Relaxed point defects in SrBi2O4 (C2/m)

Each is one defect in a periodic cell, named by the atoms that it adds and removes. Nearby atoms may have rearranged, and its site needn't be the most stable one. Unless it was free, the lattice is the bulk crystal's, which may come from another functional.

Ru in place of one Sr atom (Bi16O32RuSr7), loosely relaxed in r2SCAN+rVV10:
56
Lattice="0.4813 -8.6559 -5.9718 -0.4813 -8.6559 5.9718 -9.1273 -2.164 -6.1495" pbc="T T T"
O -7.656 -10.809 -11.265
Sr -3.919 -8.752 -7.758
Bi -7.181 -10.828 -7.173
Bi -7.153 -6.494 -7.179
Bi -7.133 -15.137 -7.15
O -5.124 -6.537 -7.046
O -5.182 -10.791 -6.927
O -7.392 -4.326 -6.593
O -7.252 -12.982 -6.484
O -7.423 -8.652 -6.521
O -1.286 -10.823 -5.601
O -3.522 -12.907 -5.283
O -3.542 -8.712 -5.27
O -7.276 -15.174 -4.977
O -7.547 -10.809 -5.022
Bi -1.531 -8.645 -4.952
O -7.301 -6.465 -5.002
Sr -4.626 -15.012 -4.58
Sr -4.649 -6.613 -4.576
Bi -7.701 -17.424 -4.451
Sr -4.704 -10.811 -4.534
Bi -7.731 -4.223 -4.477
Bi -7.76 -12.995 -4.391
Bi -7.799 -8.637 -4.401
O -5.801 -3.851 -3.855
O -5.792 -17.817 -3.822
O -5.895 -12.901 -3.509
O -5.949 -8.729 -3.517
O -3.215 -2.17 -2.662
O -3.159 -15.083 -2.647
O -3.181 -6.549 -2.646
O -3.257 -10.818 -2.458
Sr -4.423 -4.218 -1.803
Bi -1.365 -15.11 -1.672
Bi -1.326 -10.823 -1.725
Bi -1.382 -6.557 -1.687
Bi -1.337 -2.149 -1.739
Sr -4.447 -12.918 -1.494
Sr -4.466 -8.734 -1.488
Bi -7.638 -10.814 -1.251
O -1.714 -17.301 -1.136
O -1.716 -12.943 -1.066
O -1.727 -8.711 -1.062
O -5.586 -6.467 -1.077
O -1.634 -4.347 -1.136
O -7.811 -8.654 -0.59
O -5.709 -10.841 -0.523
O -2.027 -15.104 0.379
O -2.082 -6.543 0.359
O -1.378 -10.821 0.463
O -3.947 -12.67 0.944
O -3.963 -9 0.935
Bi -2.01 -4.346 0.995
Bi -1.93 -12.918 1.108
Bi -1.943 -8.729 1.11
Ru -4.992 -10.832 1.479

Ru in place of one Sr atom (Bi16O32RuSr7, charge +2, atomic moments summing to 1.9 μB), relaxed in r2SCAN+rVV10:
56
Lattice="0.4813 -8.6559 -5.9718 -0.4813 -8.6559 5.9718 -9.1273 -2.164 -6.1495" pbc="T T T"
O -7.687 -10.794 -11.304
Sr -3.965 -8.728 -7.675
Bi -7.169 -6.475 -7.153
Bi -7.149 -15.145 -7.098
Bi -7.239 -10.828 -7.124
O -5.138 -6.538 -7.064
O -5.24 -10.767 -6.877
O -7.297 -4.285 -6.565
O -7.393 -8.628 -6.495
O -7.161 -12.989 -6.417
O -1.278 -10.835 -5.648
O -3.529 -12.884 -5.222
O -3.539 -8.74 -5.234
O -7.762 -10.8 -5.012
Bi -1.521 -8.658 -4.969
O -7.276 -6.409 -4.972
O -7.307 -15.21 -4.929
Sr -4.661 -6.69 -4.582
Sr -4.677 -14.915 -4.544
Sr -4.713 -10.803 -4.495
Bi -7.657 -4.175 -4.476
Bi -7.606 -17.472 -4.436
Bi -7.797 -12.997 -4.363
Bi -7.83 -8.596 -4.396
O -5.665 -17.976 -3.85
O -5.709 -3.666 -3.859
O -5.935 -12.858 -3.476
O -5.982 -8.748 -3.515
O -3.168 -15.097 -2.665
O -3.217 -6.551 -2.658
O -3.366 -2.178 -2.712
O -3.265 -10.817 -2.43
Bi -1.321 -10.832 -1.767
Bi -1.426 -2.167 -1.79
Bi -1.381 -15.136 -1.686
Bi -1.408 -6.534 -1.722
Sr -4.503 -4.242 -1.694
Sr -4.428 -12.956 -1.538
Sr -4.458 -8.676 -1.536
Bi -7.599 -10.804 -1.253
O -1.76 -17.324 -1.17
O -1.749 -4.34 -1.183
O -1.715 -12.949 -1.072
O -1.701 -8.719 -1.078
O -5.603 -6.461 -1.043
O -5.67 -10.854 -0.462
O -7.659 -8.678 -0.542
O -2.117 -6.566 0.325
O -2.081 -15.099 0.358
O -1.247 -10.836 0.435
O -3.883 -9.261 0.83
O -3.902 -12.481 0.873
Bi -2.009 -4.358 0.973
Bi -1.875 -12.914 1.066
Bi -1.863 -8.751 1.056
Ru -4.932 -10.84 1.423

Ru in place of one Sr atom (Bi16O32RuSr7, charge +4, atomic moments summing to 1.8 μB), loosely relaxed in r2SCAN+rVV10:
56
Lattice="0.4813 -8.6559 -5.9718 -0.4813 -8.6559 5.9718 -9.1273 -2.164 -6.1495" pbc="T T T"
O -7.699 -10.755 -11.359
Sr -3.916 -8.705 -7.63
Bi -7.09 -6.539 -7.259
Bi -7.096 -15.124 -7.177
Bi -7.096 -10.852 -7.218
O -5.08 -10.854 -6.965
O -5.073 -6.477 -7.049
O -1.278 -8.811 -6.95
O -7.841 -4.273 -6.785
O -7.189 -12.987 -6.497
O -7.138 -8.63 -6.548
O -3.506 -12.832 -5.183
O -0.648 -10.88 -5.213
O -3.56 -8.773 -5.163
O -7.562 -10.791 -5.078
O -7.343 -6.33 -5.107
O -7.29 -15.198 -4.999
Bi -1.576 -8.557 -4.793
Sr -4.671 -14.935 -4.58
Sr -4.683 -6.661 -4.586
Bi -8.059 -4.229 -4.626
Bi -7.645 -17.42 -4.481
Sr -4.782 -10.817 -4.496
Bi -7.808 -8.627 -4.511
Bi -7.788 -12.99 -4.432
O -5.885 -3.371 -3.974
O -5.714 -17.979 -3.842
O -5.956 -12.914 -3.482
O -6.035 -8.676 -3.495
O -3.475 -2.126 -3.097
O -3.097 -15.192 -2.702
O -3.093 -6.49 -2.713
O -3.26 -10.811 -2.447
Bi -1.344 -10.845 -1.712
Sr -4.346 -4.284 -1.671
Bi -1.38 -15.177 -1.598
Sr -4.373 -12.957 -1.591
Sr -4.414 -8.632 -1.622
Bi -1.372 -6.532 -1.611
Bi -0.924 -2.171 -1.364
Bi -7.583 -10.712 -1.286
O -5.546 -6.397 -1.104
O -1.746 -13.006 -1.028
O -1.699 -8.704 -1.038
O -1.687 -4.253 -0.988
O -7.586 -8.658 -0.556
O -5.683 -10.914 -0.435
O -2.276 -6.576 0.348
O -2.192 -15.135 0.394
O -1.425 -10.86 0.47
O -4.017 -9.308 0.71
O -4.057 -12.562 0.905
Bi -1.998 -12.92 1.118
Bi -2.023 -8.801 1.086
Bi -2.031 -4.493 1.158
Ru -5.069 -10.869 1.473

Ru in place of one Sr atom (Bi16O32RuSr7, charge -2), loosely relaxed in r2SCAN+rVV10:
56
Lattice="0.4813 -8.6559 -5.9718 -0.4813 -8.6559 5.9718 -9.1273 -2.164 -6.1495" pbc="T T T"
Sr -3.894 -8.687 -7.914
Bi -7.049 -6.68 -7.382
Bi -7.004 -14.94 -7.336
Bi -7.1 -10.88 -7.296
O -5.09 -10.74 -7.157
O -5.087 -6.59 -6.897
O -7.41 -8.732 -6.604
O -7.075 -4.368 -6.489
O -6.854 -12.943 -6.426
O -1.246 -10.814 -5.645
O -3.521 -12.929 -5.403
O -3.532 -8.714 -5.374
O -7.553 -15.051 -5.155
O -7.635 -6.605 -5.181
O -7.386 -10.816 -5.126
Bi -1.546 -8.577 -5.015
O -7.621 -2.16 -4.938
O -3.768 -4.311 -4.766
Bi -7.957 -17.154 -4.557
Sr -4.709 -10.844 -4.642
Bi -7.946 -4.469 -4.558
Sr -4.755 -14.996 -4.541
Bi -7.861 -8.72 -4.48
Sr -4.772 -6.629 -4.498
Bi -7.768 -12.943 -4.448
O -5.999 -8.696 -3.563
O -5.894 -12.952 -3.477
O -6.445 -16.776 -3.187
O -6.427 -4.864 -3.199
O -3.04 -2.162 -2.662
O -3.184 -15.014 -2.604
O -3.293 -10.815 -2.628
O -3.19 -6.608 -2.606
Bi -1.366 -10.814 -1.851
Sr -4.404 -4.259 -1.924
Bi -1.377 -14.989 -1.653
Bi -1.379 -6.637 -1.67
Bi -1.177 -2.161 -1.705
Sr -4.498 -8.684 -1.482
Sr -4.504 -13.003 -1.438
O -1.531 -17.255 -1.178
O -1.555 -4.37 -1.187
O -1.944 -12.827 -1.052
O -1.953 -8.792 -1.065
Bi -7.363 -10.814 -0.968
O -5.516 -6.497 -0.991
O -5.343 -10.827 -0.505
O -7.552 -8.613 -0.513
O -0.733 -10.789 0.248
O -1.969 -15.083 0.374
O -1.917 -6.546 0.38
Bi -2.019 -4.403 0.944
Bi -2.112 -12.591 1.13
Bi -2.114 -9.027 1.12
Ru -4.112 -10.814 1.211
O -4.252 -8.661 1.178

Ru in place of one Sr atom (Bi16O32RuSr7, charge -1, atomic moments summing to 1 μB), loosely relaxed in r2SCAN+rVV10:
56
Lattice="0.4813 -8.6559 -5.9718 -0.4813 -8.6559 5.9718 -9.1273 -2.164 -6.1495" pbc="T T T"
Sr -3.907 -8.677 -7.861
Bi -7.04 -6.669 -7.383
Bi -7.005 -14.958 -7.339
Bi -7.094 -10.876 -7.305
O -5.083 -10.75 -7.147
O -5.074 -6.579 -6.9
O -7.396 -8.726 -6.614
O -7.033 -4.364 -6.476
O -6.892 -12.951 -6.441
O -1.296 -10.813 -5.655
O -3.534 -12.944 -5.374
O -3.541 -8.7 -5.347
O -7.6 -15.057 -5.166
O -7.627 -6.599 -5.189
O -7.409 -10.818 -5.139
Bi -1.555 -8.579 -5.002
O -7.569 -2.166 -4.92
O -3.761 -4.23 -4.787
Sr -4.718 -10.843 -4.643
Bi -7.926 -4.469 -4.555
Bi -7.926 -17.169 -4.546
Sr -4.775 -15.014 -4.538
Bi -7.77 -12.944 -4.452
Bi -7.857 -8.713 -4.492
Sr -4.794 -6.614 -4.503
O -5.998 -8.691 -3.574
O -5.9 -12.961 -3.493
O -6.417 -16.758 -3.189
O -6.415 -4.874 -3.196
O -3.028 -2.155 -2.731
O -3.168 -15.041 -2.625
O -3.283 -10.814 -2.636
O -3.185 -6.581 -2.627
Bi -1.368 -10.811 -1.851
Sr -4.424 -4.274 -1.875
Bi -1.375 -15.004 -1.65
Bi -1.383 -6.618 -1.672
Bi -1.172 -2.16 -1.695
Sr -4.501 -13.024 -1.49
Sr -4.5 -8.663 -1.54
O -1.551 -17.257 -1.173
O -1.583 -4.367 -1.186
O -1.969 -8.79 -1.061
O -1.958 -12.826 -1.048
O -5.513 -6.496 -0.981
Bi -7.311 -10.815 -0.942
O -5.257 -10.827 -0.487
O -7.494 -8.62 -0.487
O -0.837 -10.79 0.284
O -1.984 -15.063 0.381
O -1.934 -6.563 0.384
Bi -2.031 -4.398 0.954
Bi -2.087 -12.651 1.111
Bi -2.092 -8.959 1.102
Ru -4.152 -10.817 1.25
O -4.244 -8.746 1.164

Ru in place of one Sr atom (Bi16O32RuSr7, charge +1, atomic moments summing to 1 μB), loosely relaxed in r2SCAN+rVV10:
56
Lattice="0.4813 -8.6559 -5.9718 -0.4813 -8.6559 5.9718 -9.1273 -2.164 -6.1495" pbc="T T T"
O -7.686 -10.805 -11.298
Sr -3.926 -8.749 -7.726
Bi -7.205 -10.827 -7.153
Bi -7.154 -6.484 -7.172
Bi -7.145 -15.141 -7.119
O -5.123 -6.542 -7.069
O -5.207 -10.77 -6.901
O -7.344 -4.306 -6.585
O -7.405 -8.638 -6.516
O -7.184 -12.984 -6.445
O -1.265 -10.832 -5.609
O -3.525 -12.89 -5.251
O -3.533 -8.736 -5.258
O -7.299 -15.194 -4.95
O -7.672 -10.801 -5.026
Bi -1.52 -8.651 -4.954
O -7.27 -6.434 -4.993
Sr -4.662 -14.944 -4.556
Sr -4.644 -6.669 -4.591
Sr -4.705 -10.805 -4.513
Bi -7.697 -4.197 -4.482
Bi -7.658 -17.455 -4.449
Bi -7.785 -12.991 -4.379
Bi -7.818 -8.609 -4.409
O -5.736 -17.914 -3.838
O -5.78 -3.712 -3.832
O -5.918 -12.879 -3.498
O -5.963 -8.737 -3.535
O -3.154 -15.1 -2.667
O -3.202 -6.545 -2.652
O -3.253 -2.18 -2.665
O -3.257 -10.814 -2.447
Sr -4.46 -4.224 -1.751
Bi -1.373 -15.116 -1.666
Bi -1.324 -10.827 -1.737
Bi -1.399 -6.551 -1.695
Bi -1.363 -2.162 -1.748
Sr -4.452 -12.924 -1.516
Sr -4.476 -8.707 -1.516
Bi -7.621 -10.809 -1.264
O -1.712 -17.307 -1.14
O -1.731 -12.939 -1.052
O -1.713 -8.72 -1.052
O -5.599 -6.465 -1.054
O -1.678 -4.349 -1.143
O -7.741 -8.665 -0.57
O -5.707 -10.849 -0.521
O -2.122 -6.56 0.343
O -2.088 -15.096 0.371
O -1.284 -10.831 0.464
O -3.909 -9.211 0.84
O -3.93 -12.525 0.886
Bi -2.011 -4.36 0.995
Bi -1.916 -12.908 1.102
Bi -1.909 -8.75 1.097
Ru -4.976 -10.836 1.458

Ru in place of one Sr atom (Bi16O32RuSr7, charge +3, atomic moments summing to 2.8 μB), loosely relaxed in r2SCAN+rVV10:
56
Lattice="0.4813 -8.6559 -5.9718 -0.4813 -8.6559 5.9718 -9.1273 -2.164 -6.1495" pbc="T T T"
O -7.723 -10.752 -11.331
Sr -3.884 -8.764 -7.68
Bi -7.1 -6.524 -7.251
Bi -7.149 -10.834 -7.188
Bi -7.108 -15.124 -7.146
O -5.073 -6.511 -7.104
O -5.146 -10.809 -6.922
O -7.828 -4.278 -6.741
O -7.187 -12.974 -6.472
O -7.244 -8.614 -6.543
O -0.869 -10.853 -5.286
O -3.506 -12.813 -5.196
O -3.528 -8.776 -5.207
O -7.633 -10.769 -5.051
O -7.26 -6.333 -5.089
O -7.306 -15.185 -4.975
Bi -1.539 -8.583 -4.827
Sr -4.67 -14.874 -4.575
Sr -4.632 -6.66 -4.63
Bi -7.619 -17.439 -4.464
Sr -4.768 -10.794 -4.495
Bi -7.809 -8.587 -4.476
Bi -7.841 -4.19 -4.547
Bi -7.794 -12.977 -4.417
O -5.707 -18.042 -3.851
O -5.842 -3.595 -3.908
O -5.952 -12.885 -3.493
O -5.999 -8.671 -3.521
O -3.464 -2.209 -3.008
O -3.098 -15.176 -2.711
O -3.142 -6.488 -2.694
O -3.265 -10.799 -2.44
Bi -1.329 -10.829 -1.737
Sr -4.411 -4.235 -1.707
Bi -1.382 -15.151 -1.606
Sr -4.388 -12.942 -1.591
Sr -4.444 -8.632 -1.583
Bi -1.408 -6.533 -1.616
Bi -0.969 -2.176 -1.387
Bi -7.639 -10.73 -1.296
O -5.563 -6.401 -1.067
O -1.706 -17.41 -1.021
O -1.732 -12.97 -1.04
O -1.72 -8.713 -1.035
O -1.645 -4.289 -1.005
O -5.767 -10.99 -0.476
O -7.565 -8.658 -0.541
O -2.182 -15.108 0.39
O -2.279 -6.579 0.359
O -1.365 -10.849 0.455
O -3.973 -9.371 0.72
O -4.01 -12.526 0.84
Bi -1.973 -12.902 1.108
Bi -2.001 -8.801 1.097
Bi -2.025 -4.449 1.133
Ru -5.028 -10.896 1.441

Ru in place of one Sr atom (Bi16O32RuSr7, charge +4, atomic moments summing to 1.8 μB), loosely relaxed in HSE06:
56
Lattice="0.4813 -8.6559 -5.9718 -0.4813 -8.6559 5.9718 -9.1273 -2.164 -6.1495" pbc="T T T"
O -7.679 -10.759 -11.323
Sr -3.925 -8.717 -7.638
Bi -7.114 -10.858 -7.16
Bi -7.107 -6.569 -7.21
Bi -7.1 -15.105 -7.129
O -5.106 -10.861 -6.953
O -5.102 -6.495 -7.024
O -7.853 -4.271 -6.775
O -7.218 -12.984 -6.462
O -7.178 -8.637 -6.509
O -3.467 -12.842 -5.187
O -0.631 -10.888 -5.229
O -3.535 -8.766 -5.187
O -7.363 -6.328 -5.087
O -7.275 -15.197 -4.969
O -7.569 -10.793 -5.038
Bi -1.563 -8.533 -4.842
Sr -4.664 -14.912 -4.577
Sr -4.681 -6.679 -4.585
Bi -8.101 -4.241 -4.634
Bi -7.629 -17.416 -4.461
Sr -4.746 -10.818 -4.501
Bi -7.789 -8.642 -4.468
Bi -7.758 -12.991 -4.402
O -5.844 -3.353 -3.997
O -5.702 -17.976 -3.872
O -5.923 -12.903 -3.51
O -6.003 -8.683 -3.51
O -3.505 -2.115 -3.126
O -3.144 -15.202 -2.678
O -3.129 -6.483 -2.691
O -3.286 -10.809 -2.428
Bi -1.371 -10.849 -1.75
Sr -4.344 -4.276 -1.654
Bi -1.415 -15.167 -1.63
Sr -4.407 -12.957 -1.579
Sr -4.426 -8.623 -1.611
Bi -1.397 -6.541 -1.639
Bi -0.898 -2.175 -1.371
Bi -7.587 -10.693 -1.24
O -1.765 -13.005 -1.064
O -1.695 -8.708 -1.072
O -5.561 -6.377 -1.078
O -1.728 -17.474 -0.993
O -1.657 -4.251 -1
O -7.624 -8.648 -0.536
O -5.693 -10.891 -0.426
O -2.235 -6.583 0.333
O -2.163 -15.131 0.374
O -1.407 -10.865 0.415
O -3.997 -9.326 0.696
O -4.037 -12.537 0.889
Bi -2.018 -8.831 1.04
Bi -1.998 -12.901 1.067
Bi -2.002 -4.523 1.115
Ru -5.072 -10.868 1.468

Ru in place of one Sr atom (Bi16O32RuSr7, charge +3, atomic moments summing to 2.8 μB), loosely relaxed in HSE06:
56
Lattice="0.4813 -8.6559 -5.9718 -0.4813 -8.6559 5.9718 -9.1273 -2.164 -6.1495" pbc="T T T"
O -7.685 -10.755 -11.289
Sr -3.895 -8.774 -7.69
Bi -7.111 -6.545 -7.197
Bi -7.126 -15.11 -7.096
Bi -7.175 -10.831 -7.133
O -5.099 -6.518 -7.082
O -5.179 -10.809 -6.909
O -7.858 -4.275 -6.715
O -7.286 -8.615 -6.505
O -7.228 -12.969 -6.445
O -0.864 -10.851 -5.296
O -3.472 -12.823 -5.213
O -3.499 -8.77 -5.239
O -7.252 -6.328 -5.06
O -7.642 -10.767 -5.017
O -7.291 -15.187 -4.944
Bi -1.52 -8.579 -4.877
Sr -4.654 -14.861 -4.573
Sr -4.62 -6.666 -4.628
Sr -4.725 -10.791 -4.506
Bi -7.822 -4.19 -4.535
Bi -7.606 -17.441 -4.448
Bi -7.774 -12.974 -4.391
Bi -7.781 -8.592 -4.437
O -5.701 -18.058 -3.874
O -5.825 -3.61 -3.937
O -5.925 -12.87 -3.525
O -5.962 -8.683 -3.541
O -3.523 -2.219 -3.035
O -3.14 -15.188 -2.685
O -3.18 -6.483 -2.664
O -3.286 -10.797 -2.423
Bi -1.36 -10.826 -1.759
Sr -4.428 -4.234 -1.707
Bi -1.406 -15.15 -1.641
Sr -4.414 -12.941 -1.596
Sr -4.463 -8.631 -1.579
Bi -1.428 -6.533 -1.643
Bi -0.926 -2.176 -1.365
Bi -7.652 -10.718 -1.252
O -1.743 -12.972 -1.075
O -1.722 -8.71 -1.062
O -1.674 -17.412 -1.04
O -5.591 -6.395 -1.04
O -1.619 -4.285 -1.023
O -5.785 -10.983 -0.475
O -7.619 -8.652 -0.527
O -2.216 -6.578 0.348
O -2.133 -15.108 0.368
O -1.344 -10.85 0.416
O -3.967 -9.371 0.715
O -3.994 -12.508 0.814
Bi -1.97 -12.889 1.055
Bi -1.996 -8.822 1.052
Bi -1.997 -4.452 1.087
Ru -5.033 -10.899 1.426

Ru in place of one Sr atom (Bi16O32RuSr7, charge +2, atomic moments summing to 1.9 μB), loosely relaxed in HSE06:
56
Lattice="0.4813 -8.6559 -5.9718 -0.4813 -8.6559 5.9718 -9.1273 -2.164 -6.1495" pbc="T T T"
O -7.655 -10.8 -11.225
Sr -3.986 -8.735 -7.674
Bi -7.155 -15.142 -7.051
Bi -7.267 -10.82 -7.076
Bi -7.174 -6.478 -7.094
O -5.158 -6.543 -7.032
O -5.273 -10.77 -6.867
O -7.304 -4.287 -6.512
O -7.195 -12.987 -6.4
O -7.419 -8.623 -6.447
O -1.264 -10.836 -5.709
O -3.502 -8.746 -5.254
O -3.492 -12.883 -5.238
O -7.768 -10.799 -4.979
Bi -1.492 -8.664 -5.03
O -7.292 -15.211 -4.899
O -7.26 -6.411 -4.93
Sr -4.636 -6.718 -4.581
Sr -4.658 -14.891 -4.547
Sr -4.684 -10.804 -4.503
Bi -7.587 -17.461 -4.404
Bi -7.778 -12.994 -4.352
Bi -7.804 -8.6 -4.356
Bi -7.635 -4.185 -4.439
O -5.649 -17.982 -3.874
O -5.692 -3.659 -3.876
O -5.916 -12.847 -3.51
O -5.95 -8.762 -3.533
O -3.389 -2.179 -2.714
O -3.217 -15.098 -2.637
O -3.251 -6.555 -2.629
O -3.282 -10.816 -2.414
Bi -1.34 -10.829 -1.802
Bi -1.45 -2.171 -1.834
Bi -1.417 -15.131 -1.722
Bi -1.433 -6.535 -1.747
Sr -4.517 -4.242 -1.695
Sr -4.453 -12.952 -1.543
Sr -4.47 -8.679 -1.533
O -1.742 -17.324 -1.211
Bi -7.616 -10.807 -1.183
O -1.748 -4.339 -1.226
O -1.724 -12.942 -1.112
O -1.698 -8.72 -1.114
O -5.622 -6.46 -1.015
O -7.694 -8.68 -0.498
O -5.687 -10.85 -0.424
O -2.04 -15.098 0.328
O -2.077 -6.563 0.3
O -1.256 -10.834 0.376
O -3.871 -9.276 0.822
O -3.892 -12.454 0.857
Bi -1.978 -4.354 0.914
Bi -1.881 -12.899 1.008
Bi -1.864 -8.765 1.004
Ru -4.936 -10.836 1.429

Ru in place of one Sr atom (Bi16O32RuSr7, charge +1, atomic moments summing to 1 μB), loosely relaxed in HSE06:
56
Lattice="0.4813 -8.6559 -5.9718 -0.4813 -8.6559 5.9718 -9.1273 -2.164 -6.1495" pbc="T T T"
O -7.652 -10.808 -11.221
Sr -3.95 -8.755 -7.716
Bi -7.151 -15.14 -7.077
Bi -7.238 -10.822 -7.102
Bi -7.162 -6.487 -7.116
O -5.145 -6.541 -7.035
O -5.246 -10.775 -6.888
O -7.431 -8.635 -6.468
O -7.352 -4.309 -6.536
O -7.222 -12.985 -6.427
O -1.248 -10.832 -5.659
O -3.487 -12.889 -5.266
O -3.497 -8.741 -5.27
O -7.677 -10.802 -4.99
Bi -1.49 -8.655 -5.007
O -7.263 -6.437 -4.954
O -7.288 -15.195 -4.926
Sr -4.643 -14.922 -4.561
Sr -4.622 -6.694 -4.59
Sr -4.677 -10.807 -4.52
Bi -7.674 -4.203 -4.45
Bi -7.631 -17.444 -4.419
Bi -7.769 -12.992 -4.369
Bi -7.793 -8.614 -4.372
O -5.716 -17.91 -3.855
O -5.759 -3.717 -3.852
O -5.935 -8.75 -3.554
O -5.9 -12.87 -3.536
O -3.194 -15.106 -2.644
O -3.228 -6.539 -2.628
O -3.286 -2.18 -2.645
O -3.265 -10.815 -2.432
Bi -1.336 -10.826 -1.767
Bi -1.387 -2.165 -1.785
Bi -1.405 -15.114 -1.7
Bi -1.418 -6.549 -1.722
Sr -4.476 -4.223 -1.748
Sr -4.472 -12.922 -1.528
Sr -4.486 -8.71 -1.521
O -1.691 -17.308 -1.175
Bi -7.645 -10.811 -1.2
O -1.665 -4.347 -1.182
O -1.732 -12.935 -1.088
O -1.707 -8.72 -1.088
O -5.618 -6.467 -1.03
O -5.725 -10.841 -0.508
O -7.775 -8.667 -0.529
O -2.044 -15.096 0.345
O -2.079 -6.558 0.319
O -1.307 -10.83 0.408
O -3.904 -9.193 0.833
O -3.925 -12.525 0.866
Bi -1.978 -4.356 0.94
Bi -1.927 -12.898 1.046
Bi -1.916 -8.761 1.043
Ru -4.979 -10.833 1.446

Ru in place of one Sr atom (Bi16O32RuSr7), loosely relaxed in HSE06:
56
Lattice="0.4813 -8.6559 -5.9718 -0.4813 -8.6559 5.9718 -9.1273 -2.164 -6.1495" pbc="T T T"
O -7.619 -10.815 -11.189
Sr -3.935 -8.767 -7.766
Bi -7.15 -15.146 -7.107
Bi -7.206 -10.825 -7.131
Bi -7.167 -6.495 -7.124
O -5.152 -6.536 -7.025
O -5.215 -10.793 -6.916
O -7.283 -12.986 -6.467
O -7.425 -8.652 -6.487
O -7.386 -4.328 -6.542
O -1.275 -10.822 -5.645
O -3.487 -12.915 -5.291
O -3.51 -8.71 -5.283
O -7.285 -15.173 -4.956
O -7.567 -10.814 -5.004
Bi -1.505 -8.645 -5.002
O -7.303 -6.472 -4.969
Sr -4.619 -15.008 -4.584
Sr -4.638 -6.623 -4.581
Sr -4.676 -10.813 -4.543
Bi -7.682 -17.414 -4.426
Bi -7.745 -12.996 -4.383
Bi -7.78 -8.641 -4.385
Bi -7.705 -4.23 -4.444
O -5.777 -17.784 -3.836
O -5.793 -3.865 -3.85
O -5.884 -12.897 -3.546
O -5.929 -8.74 -3.545
O -3.189 -15.087 -2.623
O -3.202 -6.533 -2.622
O -3.221 -2.175 -2.613
O -3.265 -10.821 -2.454
Sr -4.439 -4.205 -1.808
Bi -1.343 -2.153 -1.758
Bi -1.384 -15.101 -1.7
Bi -1.351 -10.824 -1.735
Bi -1.394 -6.553 -1.713
Sr -4.477 -12.912 -1.493
Sr -4.485 -8.739 -1.493
O -1.672 -17.297 -1.165
Bi -7.661 -10.817 -1.182
O -1.607 -4.346 -1.163
O -1.716 -12.942 -1.083
O -1.72 -8.706 -1.087
O -5.618 -6.471 -1.056
O -5.728 -10.832 -0.55
O -7.837 -8.659 -0.55
O -2.007 -6.534 0.34
O -1.969 -15.106 0.357
O -1.443 -10.821 0.416
O -3.949 -12.696 0.915
O -3.951 -8.974 0.904
Bi -1.981 -4.342 0.949
Bi -1.945 -12.914 1.065
Bi -1.947 -8.732 1.062
Ru -4.992 -10.827 1.46

Ru in place of one Sr atom (Bi16O32RuSr7, charge -1, atomic moments summing to 1 μB), loosely relaxed in HSE06:
56
Lattice="0.4813 -8.6559 -5.9718 -0.4813 -8.6559 5.9718 -9.1273 -2.164 -6.1495" pbc="T T T"
Sr -3.934 -8.682 -7.843
Bi -7.026 -14.974 -7.287
Bi -7.11 -10.874 -7.263
Bi -7.055 -6.658 -7.327
O -5.111 -10.756 -7.119
O -5.097 -6.576 -6.872
O -7.411 -8.722 -6.592
O -7.056 -4.362 -6.458
O -6.941 -12.956 -6.444
O -1.271 -10.813 -5.698
O -3.492 -12.948 -5.38
O -3.494 -8.698 -5.352
O -7.628 -15.062 -5.158
O -7.631 -6.602 -5.174
O -7.419 -10.818 -5.12
Bi -1.515 -8.58 -5.054
O -7.562 -2.17 -4.891
O -3.721 -4.219 -4.824
Sr -4.694 -10.843 -4.635
Bi -7.909 -17.169 -4.512
Sr -4.754 -15.017 -4.519
Bi -7.773 -12.949 -4.46
Bi -7.832 -8.711 -4.477
Sr -4.763 -6.609 -4.492
Bi -7.906 -4.473 -4.528
O -5.974 -8.69 -3.602
O -5.903 -12.962 -3.532
O -6.387 -16.752 -3.209
O -6.383 -4.876 -3.218
O -3.044 -2.153 -2.734
O -3.191 -15.05 -2.592
O -3.3 -10.809 -2.612
O -3.207 -6.576 -2.587
Bi -1.395 -10.808 -1.869
Sr -4.44 -4.276 -1.865
Bi -1.395 -15 -1.665
Bi -1.401 -6.624 -1.68
Bi -1.199 -2.159 -1.736
Sr -4.525 -13.016 -1.502
Sr -4.521 -8.664 -1.536
O -1.533 -17.252 -1.205
O -1.563 -4.37 -1.217
O -1.968 -12.818 -1.067
O -1.981 -8.793 -1.071
Bi -7.32 -10.818 -0.895
O -5.545 -6.5 -0.944
O -5.276 -10.825 -0.483
O -7.527 -8.629 -0.467
O -0.86 -10.783 0.247
O -1.939 -15.061 0.366
O -1.892 -6.563 0.373
Bi -1.993 -4.397 0.904
Bi -2.085 -12.638 1.073
Bi -2.091 -8.965 1.071
O -4.205 -8.755 1.132
Ru -4.154 -10.817 1.248
